Relaxed surfaces of Y2O2S (P-3m1)

Miller indices refer to the conventional cell with roughly a = 3.8 Å, c = 6.6 Å. A slab's termination, or an adsorbate's site, needn't be the most stable one. Unless it was free, the lattice is the bulk crystal's, which may come from another functional.

A (0001) slab (6 O, 3 S and 6 Y atoms), relaxed in r2SCAN+rVV10 with the first 7 atoms held:
15
Lattice="3.7816 0 0 -1.8908 3.275 0 0 0 33.337" pbc="T T F"
O 1.891 1.092 12.522
O 0 2.183 14.232
Y 1.891 1.092 14.813
S 0 0 16.668
Y 0 2.183 18.524
O 1.891 1.092 19.105
O 0 2.183 20.815
O 0 2.183 7.63
Y 1.891 1.092 8.222
S 0 0 10.085
Y 0 2.183 11.947
Y 1.891 1.092 21.39
S 0 0 23.252
Y 0 2.183 25.115
O 1.891 1.092 25.707
